Relaxed structures from a DFT study of S on N's site at the threading edge (a-type) dislocation in GaN (P63mc)

They can include metastable forms and reference structures, such as a clean host or a free molecule. Learned potentials proposed many of the starting structures, and made any amorphous part.

The defect in the dipole's cell (Ga340N339S, charge +1), relaxed in r2SCAN:
680
Lattice="27.1054 0 -0.0001 1.511 27.6512 -0.0001 0 0 10.3674" pbc="T T T"
Ga 16.188 1.62 0.001
Ga 19.527 1.563 0.001
Ga 22.882 1.628 0.001
Ga 12.805 1.787 0
Ga 26.262 1.767 0
Ga 2.561 1.942 0
Ga 9.419 1.954 -0.001
Ga 4.124 4.741 -0.001
Ga 7.863 4.758 0
Ga 17.973 9.801 0.001
Ga 21.075 9.769 0.001
Ga 24.168 9.849 0.001
Ga 14.908 9.938 0
Ga 27.196 10.049 -0.001
Ga 11.892 10.127 -0.001
Ga 19.518 12.532 0.003
Ga 22.583 12.556 0.003
Ga 16.492 12.681 0.001
Ga 25.589 12.765 0
Ga 13.496 12.887 0
Ga 21.043 15.233 0.004
Ga 18.046 15.397 0.003
Ga 24.02 15.462 0.002
Ga 15.068 15.644 0.002
Ga 26.981 15.767 0.001
Ga 12.073 15.856 0.002
Ga 2.895 15.973 0.002
Ga 9.042 16.012 0.001
Ga 5.966 16.055 0
Ga 19.653 18.026 0.003
Ga 22.418 18.1 0.005
Ga 16.706 18.366 0.008
Ga 25.331 18.473 0.009
Ga 13.686 18.593 0.005
Ga 1.273 18.682 0.006
Ga 10.614 18.742 0.003
Ga 4.376 18.794 0.003
Ga 7.502 18.813 0.002
Ga 23.23 21.124 0.009
Ga 15.54 21.273 0.005
Ga 26.513 21.331 0.004
Ga 12.319 21.442 0.002
Ga 2.659 21.488 0.002
Ga 9.108 21.54 0.001
Ga 5.89 21.557 0.001
Ga 24.627 23.934 0.01
Ga 14.08 24.088 0.002
Ga 27.975 24.108 0.004
Ga 4.204 24.246 0.001
Ga 10.786 24.231 0.001
Ga 7.5 24.287 0
Ga 19.352 26.499 0.008
Ga 22.776 26.556 0.002
Ga 15.901 26.711 0.003
Ga 26.168 26.685 0.005
Ga 2.455 26.851 0.002
Ga 12.534 26.851 0.002
Ga 5.836 26.999 0
Ga 9.168 26.998 0
Ga 18.778 20.855 0.086
Ga 21.366 23.843 0.113
Ga 17.276 24.02 0.091
N 5.212 7.799 1.949
N 6.78 7.809 1.949
N 17.976 9.811 1.945
N 21.077 9.776 1.945
N 24.171 9.858 1.944
N 14.905 9.95 1.946
N 11.876 10.143 1.944
N 27.211 10.058 1.942
N 3.035 10.38 1.922
N 8.942 10.419 1.922
N 5.988 10.652 1.898
N 19.525 12.554 1.937
N 22.573 12.578 1.937
N 16.501 12.698 1.942
N 25.58 12.777 1.939
N 13.507 12.91 1.944
N 1.435 13.07 1.936
N 10.531 13.134 1.937
N 4.437 13.296 1.928
N 7.525 13.315 1.928
N 21.036 15.285 1.923
N 18.043 15.418 1.934
N 24.02 15.473 1.934
N 15.079 15.675 1.945
N 26.972 15.785 1.942
N 12.085 15.876 1.943
N 2.884 15.992 1.939
N 9.055 16.031 1.94
N 5.968 16.07 1.939
N 19.569 18.093 1.915
N 22.485 18.126 1.916
N 16.684 18.422 1.942
N 25.364 18.498 1.944
N 13.679 18.615 1.947
N 1.284 18.696 1.945
N 4.381 18.802 1.946
N 7.507 18.821 1.946
N 10.618 18.756 1.947
N 23.472 21.174 1.936
N 19.526 1.531 1.966
N 16.192 1.585 1.967
N 22.87 1.585 1.965
N 26.26 1.734 1.964
N 12.812 1.75 1.965
N 2.565 1.916 1.967
N 9.418 1.928 1.967
N 5.995 2.091 1.973
N 17.882 4.276 1.96
N 21.168 4.265 1.959
N 24.48 4.341 1.96
N 14.586 4.369 1.96
N 0.736 4.501 1.962
N 11.24 4.537 1.963
N 4.171 4.712 1.971
N 7.817 4.729 1.971
N 19.525 7.007 1.953
N 22.735 7.031 1.953
N 16.322 7.071 1.953
N 25.959 7.148 1.953
N 13.12 7.21 1.954
N 2.095 7.365 1.95
N 9.891 7.413 1.951
N 18.567 21.121 1.975
N 15.475 21.293 1.951
N 26.584 21.343 1.954
N 12.305 21.447 1.954
N 2.68 21.485 1.954
N 9.108 21.538 1.954
N 5.897 21.552 1.954
N 21.101 23.67 2.028
N 17.469 23.895 2.008
N 24.589 23.911 1.973
N 14.115 24.066 1.962
N 27.97 24.087 1.964
N 4.202 24.227 1.961
N 10.798 24.214 1.961
N 7.504 24.271 1.961
N 19.353 26.457 1.973
N 22.738 26.479 1.971
N 15.929 26.645 1.966
N 26.156 26.648 1.968
N 2.451 26.82 1.965
N 12.546 26.819 1.965
N 5.833 26.972 1.966
N 9.177 26.972 1.967
Ga 19.92 19.904 2.526
Ga 22.146 19.951 2.496
Ga 17.853 0.683 2.593
Ga 21.209 0.693 2.596
Ga 14.463 0.84 2.596
Ga 24.6 0.837 2.595
Ga 0.897 1.008 2.594
Ga 11.077 1.011 2.594
Ga 4.31 1.176 2.591
Ga 7.676 1.177 2.591
Ga 16.217 3.442 2.592
Ga 19.524 3.386 2.592
Ga 22.84 3.434 2.592
Ga 12.876 3.595 2.592
Ga 26.194 3.574 2.592
Ga 2.488 3.757 2.596
Ga 9.494 3.774 2.595
Ga 5.995 3.972 2.596
Ga 17.909 6.123 2.592
Ga 21.137 6.109 2.592
Ga 14.684 6.216 2.591
Ga 24.379 6.183 2.591
Ga 0.533 6.338 2.59
Ga 11.446 6.38 2.59
Ga 3.82 6.536 2.591
Ga 8.172 6.556 2.592
Ga 19.52 8.846 2.594
Ga 16.4 8.912 2.595
Ga 22.652 8.868 2.594
Ga 25.76 8.983 2.595
Ga 13.321 9.054 2.594
Ga 1.702 9.191 2.595
Ga 10.289 9.246 2.595
Ga 4.61 9.556 2.587
Ga 7.376 9.571 2.587
Ga 17.977 11.641 2.595
Ga 21.058 11.603 2.594
Ga 24.133 11.688 2.594
Ga 14.941 11.791 2.594
Ga 27.152 11.898 2.591
Ga 11.942 11.992 2.591
Ga 3.007 12.199 2.59
Ga 8.97 12.239 2.59
Ga 5.986 12.407 2.589
Ga 19.511 14.366 2.593
Ga 22.577 14.391 2.593
Ga 16.493 14.526 2.593
Ga 25.583 14.606 2.592
Ga 13.516 14.755 2.592
Ga 1.438 14.899 2.592
Ga 10.524 14.964 2.591
Ga 4.445 15.098 2.593
Ga 7.504 15.118 2.592
Ga 21.041 17.076 2.582
Ga 18.052 17.23 2.592
Ga 24.015 17.287 2.592
Ga 15.116 17.514 2.596
Ga 26.94 17.617 2.595
Ga 12.104 17.71 2.593
Ga 2.862 17.812 2.594
Ga 5.95 17.889 2.593
Ga 9.046 17.852 2.593
Ga 16.941 20.235 2.605
Ga 25.093 20.308 2.594
Ga 13.835 20.442 2.59
Ga 1.124 20.517 2.591
Ga 4.308 20.627 2.59
Ga 7.499 20.648 2.591
Ga 10.679 20.584 2.591
Ga 19.147 22.909 2.583
Ga 22.969 22.93 2.621
Ga 15.711 23.107 2.607
Ga 26.345 23.159 2.593
Ga 2.573 23.313 2.591
Ga 12.41 23.278 2.592
Ga 5.865 23.385 2.591
Ga 9.134 23.371 2.591
Ga 21.054 25.586 2.608
Ga 17.589 25.75 2.605
Ga 24.497 25.746 2.596
Ga 14.19 25.904 2.594
Ga 27.9 25.919 2.594
Ga 4.173 26.067 2.592
Ga 7.503 26.114 2.591
Ga 10.827 26.056 2.592
N 17.913 6.125 4.545
N 21.13 6.114 4.544
N 14.71 6.215 4.543
N 24.352 6.186 4.543
N 0.451 6.328 4.539
N 11.532 6.365 4.54
N 3.562 6.493 4.519
N 8.437 6.511 4.52
N 19.516 8.84 4.538
N 16.402 8.902 4.538
N 22.645 8.863 4.537
N 13.339 9.039 4.536
N 25.743 8.971 4.534
N 1.662 9.17 4.53
N 10.331 9.222 4.531
N 4.538 9.54 4.499
N 7.452 9.556 4.5
N 17.967 11.627 4.533
N 21.056 11.592 4.532
N 24.141 11.673 4.532
N 14.936 11.777 4.535
N 27.158 11.884 4.532
N 11.939 11.974 4.535
N 3.003 12.194 4.521
N 8.976 12.233 4.522
N 5.988 12.372 4.509
N 19.499 14.343 4.524
N 22.59 14.367 4.524
N 16.489 14.519 4.531
N 25.59 14.598 4.53
N 13.511 14.74 4.536
N 1.443 14.89 4.53
N 10.519 14.955 4.532
N 4.451 15.083 4.527
N 7.497 15.103 4.527
N 21.041 17.006 4.498
N 18.079 17.237 4.52
N 23.991 17.289 4.521
N 15.138 17.507 4.54
N 26.921 17.612 4.537
N 12.113 17.703 4.539
N 2.855 17.806 4.537
N 9.045 17.846 4.537
N 5.946 17.884 4.536
N 20.247 19.838 4.55
N 21.816 19.867 4.548
N 17.103 20.235 4.546
N 24.937 20.306 4.55
N 28.18 20.521 4.549
N 4.293 20.633 4.546
N 10.696 20.586 4.547
N 7.499 20.653 4.545
N 17.849 0.697 4.562
N 21.206 0.708 4.562
N 14.467 0.856 4.558
N 24.594 0.859 4.557
N 0.893 1.034 4.558
N 11.082 1.03 4.558
N 4.315 1.207 4.562
N 7.674 1.206 4.562
N 19.522 3.397 4.553
N 22.835 3.449 4.552
N 16.218 3.453 4.553
N 12.887 3.605 4.553
N 26.183 3.591 4.552
N 2.474 3.77 4.559
N 9.511 3.782 4.56
N 5.996 4.029 4.572
N 13.892 20.445 4.55
N 19.2 22.935 4.558
N 22.893 22.957 4.575
N 15.753 23.12 4.561
N 26.312 23.172 4.56
N 2.561 23.33 4.554
N 12.427 23.291 4.555
N 5.862 23.4 4.552
N 9.139 23.385 4.552
N 21.044 25.601 4.57
N 17.599 25.758 4.561
N 24.481 25.762 4.562
N 14.201 25.92 4.558
N 27.892 25.943 4.558
N 4.174 26.093 4.557
N 7.505 26.134 4.556
N 10.829 26.078 4.557
Ga 4.884 7.718 5.084
Ga 7.11 7.731 5.085
Ga 18.827 21.076 5.131
Ga 21.085 23.72 5.138
Ga 17.484 23.912 5.14
Ga 16.188 1.617 5.184
Ga 19.526 1.56 5.184
Ga 22.874 1.615 5.184
Ga 12.811 1.776 5.183
Ga 26.259 1.763 5.184
Ga 2.561 1.941 5.183
Ga 9.421 1.951 5.183
Ga 5.994 2.126 5.18
Ga 17.883 4.294 5.181
Ga 21.167 4.284 5.181
Ga 14.59 4.386 5.18
Ga 24.473 4.361 5.18
Ga 0.717 4.516 5.177
Ga 11.258 4.549 5.176
Ga 4.124 4.74 5.183
Ga 7.864 4.757 5.183
Ga 19.523 7.013 5.181
Ga 22.723 7.037 5.181
Ga 16.333 7.074 5.18
Ga 13.165 7.209 5.178
Ga 25.915 7.15 5.178
Ga 1.948 7.357 5.178
Ga 10.04 7.402 5.178
Ga 17.973 9.802 5.185
Ga 21.075 9.77 5.185
Ga 14.909 9.939 5.183
Ga 24.167 9.85 5.185
Ga 27.196 10.048 5.183
Ga 11.893 10.128 5.183
Ga 3.013 10.378 5.177
Ga 8.967 10.416 5.177
Ga 5.989 10.576 5.165
Ga 19.518 12.536 5.186
Ga 22.581 12.56 5.187
Ga 16.494 12.684 5.185
Ga 25.589 12.765 5.184
Ga 13.497 12.889 5.183
Ga 1.444 13.059 5.182
Ga 10.524 13.121 5.182
Ga 4.451 13.267 5.181
Ga 7.512 13.286 5.181
Ga 21.039 15.246 5.186
Ga 18.049 15.408 5.186
Ga 24.02 15.463 5.186
Ga 15.073 15.652 5.185
Ga 26.98 15.767 5.185
Ga 12.075 15.857 5.186
Ga 2.894 15.973 5.185
Ga 9.043 16.012 5.185
Ga 5.967 16.055 5.184
Ga 19.647 18.071 5.189
Ga 22.417 18.106 5.188
Ga 16.723 18.395 5.193
Ga 25.329 18.475 5.192
Ga 13.691 18.596 5.189
Ga 1.272 18.682 5.189
Ga 10.617 18.743 5.187
Ga 4.376 18.795 5.186
Ga 7.503 18.814 5.186
Ga 23.22 21.125 5.193
Ga 15.553 21.276 5.19
Ga 26.508 21.332 5.187
Ga 12.325 21.444 5.185
Ga 2.657 21.489 5.185
Ga 9.11 21.541 5.185
Ga 5.89 21.557 5.184
Ga 24.577 23.926 5.193
Ga 14.118 24.083 5.188
Ga 27.963 24.106 5.187
Ga 4.201 24.246 5.184
Ga 10.795 24.23 5.184
Ga 7.502 24.287 5.184
Ga 19.348 26.501 5.192
Ga 22.743 26.513 5.188
Ga 15.925 26.674 5.19
Ga 26.158 26.677 5.187
Ga 2.452 26.849 5.186
Ga 12.542 26.845 5.185
Ga 5.836 26.998 5.183
Ga 9.17 26.996 5.183
N 19.524 1.53 7.15
N 22.868 1.582 7.148
N 12.813 1.749 7.148
N 26.259 1.733 7.148
N 17.883 4.276 7.143
N 21.167 4.264 7.143
N 24.479 4.34 7.143
N 14.586 4.369 7.144
N 0.736 4.5 7.146
N 11.24 4.536 7.146
N 19.525 7.007 7.136
N 22.735 7.03 7.136
N 16.322 7.071 7.137
N 25.959 7.148 7.136
N 13.12 7.21 7.138
N 2.095 7.365 7.134
N 9.891 7.413 7.135
N 5.212 7.799 7.133
N 6.78 7.809 7.133
N 17.976 9.811 7.129
N 21.077 9.776 7.128
N 24.171 9.859 7.127
N 14.905 9.95 7.13
N 11.877 10.143 7.127
N 27.211 10.058 7.125
N 3.035 10.38 7.105
N 8.942 10.419 7.106
N 5.988 10.652 7.081
N 19.525 12.555 7.121
N 22.572 12.579 7.12
N 16.501 12.699 7.125
N 25.58 12.778 7.123
N 13.507 12.911 7.128
N 1.434 13.07 7.12
N 10.532 13.135 7.121
N 4.437 13.296 7.111
N 7.525 13.315 7.112
N 21.035 15.287 7.106
N 18.044 15.42 7.118
N 24.019 15.474 7.118
N 15.08 15.677 7.128
N 26.972 15.785 7.125
N 12.085 15.877 7.127
N 2.884 15.992 7.123
N 9.056 16.031 7.123
N 5.968 16.07 7.123
N 19.57 18.101 7.1
N 22.484 18.13 7.102
N 16.687 18.429 7.128
N 25.363 18.498 7.127
N 13.68 18.617 7.131
N 1.284 18.696 7.129
N 4.381 18.802 7.129
N 7.507 18.821 7.13
N 10.619 18.756 7.13
N 18.576 21.128 7.059
N 23.466 21.171 7.126
N 15.483 21.296 7.142
N 26.583 21.343 7.137
N 12.308 21.446 7.138
N 2.68 21.485 7.137
N 9.109 21.538 7.137
N 5.897 21.552 7.137
N 21.052 23.655 7.106
N 17.49 23.897 7.104
N 14.124 24.065 7.147
N 27.967 24.087 7.146
N 4.202 24.227 7.145
N 10.8 24.213 7.145
N 7.505 24.271 7.144
N 2.45 26.82 7.148
N 12.548 26.818 7.148
N 5.833 26.972 7.15
N 16.194 1.585 7.151
N 2.564 1.915 7.15
N 9.419 1.928 7.151
N 5.995 2.091 7.157
N 4.171 4.711 7.154
N 7.817 4.729 7.155
N 24.578 23.909 7.155
N 19.353 26.454 7.168
N 22.731 26.469 7.157
N 15.933 26.64 7.153
N 26.154 26.645 7.151
N 9.177 26.971 7.15
Ga 19.173 22.924 7.453
Ga 19.913 19.928 7.661
Ga 22.141 19.949 7.691
Ga 17.853 0.679 7.778
Ga 21.205 0.689 7.773
Ga 14.465 0.838 7.774
Ga 24.599 0.835 7.777
Ga 0.897 1.008 7.777
Ga 11.077 1.01 7.777
Ga 4.31 1.176 7.775
Ga 7.677 1.177 7.774
Ga 16.217 3.441 7.775
Ga 19.523 3.385 7.775
Ga 22.839 3.433 7.774
Ga 12.877 3.594 7.774
Ga 26.194 3.573 7.775
Ga 2.488 3.757 7.779
Ga 9.495 3.774 7.779
Ga 5.995 3.972 7.779
Ga 17.909 6.123 7.775
Ga 21.137 6.109 7.775
Ga 14.684 6.216 7.774
Ga 24.379 6.182 7.774
Ga 0.533 6.338 7.773
Ga 11.446 6.38 7.773
Ga 3.82 6.536 7.774
Ga 8.172 6.556 7.775
Ga 19.52 8.846 7.777
Ga 16.4 8.913 7.778
Ga 22.652 8.868 7.777
Ga 25.76 8.983 7.778
Ga 13.321 9.054 7.778
Ga 1.702 9.19 7.779
Ga 10.289 9.246 7.778
Ga 4.61 9.556 7.771
Ga 7.377 9.572 7.77
Ga 17.978 11.641 7.778
Ga 21.058 11.603 7.777
Ga 24.133 11.688 7.777
Ga 14.941 11.792 7.777
Ga 27.152 11.898 7.775
Ga 11.942 11.993 7.775
Ga 3.007 12.2 7.774
Ga 8.97 12.239 7.774
Ga 5.986 12.407 7.773
Ga 19.511 14.367 7.776
Ga 22.576 14.392 7.776
Ga 16.494 14.527 7.775
Ga 25.582 14.606 7.775
Ga 13.517 14.756 7.775
Ga 1.438 14.899 7.775
Ga 10.524 14.965 7.775
Ga 4.445 15.098 7.776
Ga 7.504 15.118 7.776
Ga 21.039 17.079 7.761
Ga 18.053 17.233 7.771
Ga 24.014 17.288 7.775
Ga 15.118 17.518 7.775
Ga 26.939 17.617 7.778
Ga 12.106 17.711 7.776
Ga 2.862 17.812 7.777
Ga 5.95 17.889 7.776
Ga 9.046 17.852 7.776
Ga 16.97 20.248 7.757
Ga 25.091 20.309 7.776
Ga 13.841 20.445 7.773
Ga 1.123 20.517 7.774
Ga 4.308 20.627 7.774
Ga 7.499 20.648 7.774
Ga 10.681 20.584 7.773
Ga 22.945 22.935 7.76
Ga 15.741 23.119 7.754
Ga 26.342 23.158 7.77
Ga 2.572 23.313 7.773
Ga 12.415 23.277 7.77
Ga 5.865 23.385 7.774
Ga 9.136 23.371 7.773
Ga 21.053 25.558 7.765
Ga 17.588 25.726 7.768
Ga 24.495 25.744 7.777
Ga 14.191 25.903 7.775
Ga 27.9 25.919 7.777
Ga 4.173 26.066 7.775
Ga 7.504 26.114 7.774
Ga 10.828 26.056 7.774
N 17.85 0.694 9.746
N 21.216 0.733 9.739
N 14.461 0.877 9.737
N 24.598 0.865 9.74
N 0.894 1.035 9.741
N 11.079 1.035 9.741
N 4.315 1.208 9.745
N 7.673 1.207 9.745
N 19.521 3.399 9.736
N 16.219 3.454 9.736
N 22.838 3.457 9.735
N 12.884 3.612 9.735
N 26.185 3.593 9.736
N 2.474 3.771 9.743
N 9.509 3.784 9.743
N 17.913 6.126 9.728
N 21.13 6.115 9.728
N 14.71 6.215 9.727
N 24.353 6.189 9.726
N 0.451 6.329 9.723
N 11.531 6.367 9.723
N 3.562 6.493 9.703
N 8.436 6.512 9.703
N 19.516 8.84 9.721
N 16.402 8.902 9.721
N 22.645 8.862 9.72
N 13.339 9.038 9.719
N 25.744 8.972 9.718
N 1.663 9.171 9.713
N 10.33 9.223 9.714
N 4.538 9.54 9.683
N 7.452 9.556 9.683
N 17.966 11.625 9.716
N 21.057 11.59 9.716
N 24.143 11.671 9.715
N 14.934 11.775 9.718
N 27.158 11.884 9.715
N 11.938 11.972 9.718
N 3.003 12.194 9.705
N 8.976 12.233 9.706
N 5.987 12.372 9.693
N 19.499 14.339 9.707
N 22.594 14.361 9.706
N 16.486 14.514 9.714
N 25.591 14.597 9.713
N 13.507 14.736 9.719
N 1.444 14.89 9.714
N 10.517 14.954 9.716
N 4.451 15.083 9.71
N 7.497 15.102 9.71
N 21.054 16.988 9.677
N 18.074 17.223 9.702
N 23.993 17.288 9.704
N 15.126 17.496 9.719
N 26.922 17.611 9.72
N 12.109 17.702 9.723
N 2.856 17.805 9.72
N 9.043 17.845 9.72
N 5.946 17.884 9.72
N 20.234 19.796 9.714
N 21.803 19.862 9.741
N 17.086 20.207 9.727
N 24.94 20.305 9.733
N 13.887 20.443 9.733
N 28.182 20.519 9.732
N 4.294 20.633 9.729
N 10.693 20.585 9.73
N 7.498 20.653 9.729
N 22.959 22.971 9.744
N 15.715 23.126 9.735
N 26.333 23.17 9.739
N 2.566 23.33 9.737
N 12.41 23.288 9.735
N 5.862 23.4 9.735
N 9.135 23.384 9.735
N 17.569 25.777 9.746
N 24.497 25.771 9.746
N 14.191 25.926 9.742
N 27.897 25.945 9.741
N 4.175 26.093 9.741
N 7.504 26.135 9.739
N 10.825 26.079 9.741
N 5.996 4.03 9.756
S 19.272 22.967 9.75
N 21.093 25.625 9.752
Ga 4.884 7.718 10.268
Ga 7.11 7.732 10.268
Ga 5.989 10.576 10.349
Ga 5.994 2.127 10.364
Ga 17.883 4.296 10.365
Ga 21.167 4.286 10.365
Ga 14.59 4.388 10.363
Ga 24.476 4.365 10.363
Ga 0.718 4.517 10.361
Ga 11.256 4.552 10.36
Ga 19.523 7.013 10.365
Ga 22.723 7.037 10.364
Ga 16.333 7.074 10.364
Ga 13.164 7.209 10.361
Ga 25.916 7.152 10.362
Ga 1.948 7.358 10.362
Ga 10.039 7.403 10.362
Ga 3.013 10.378 10.361
Ga 8.966 10.416 10.361
Ga 1.444 13.059 10.365
Ga 10.523 13.121 10.366
Ga 4.451 13.267 10.364
Ga 7.512 13.286 10.365
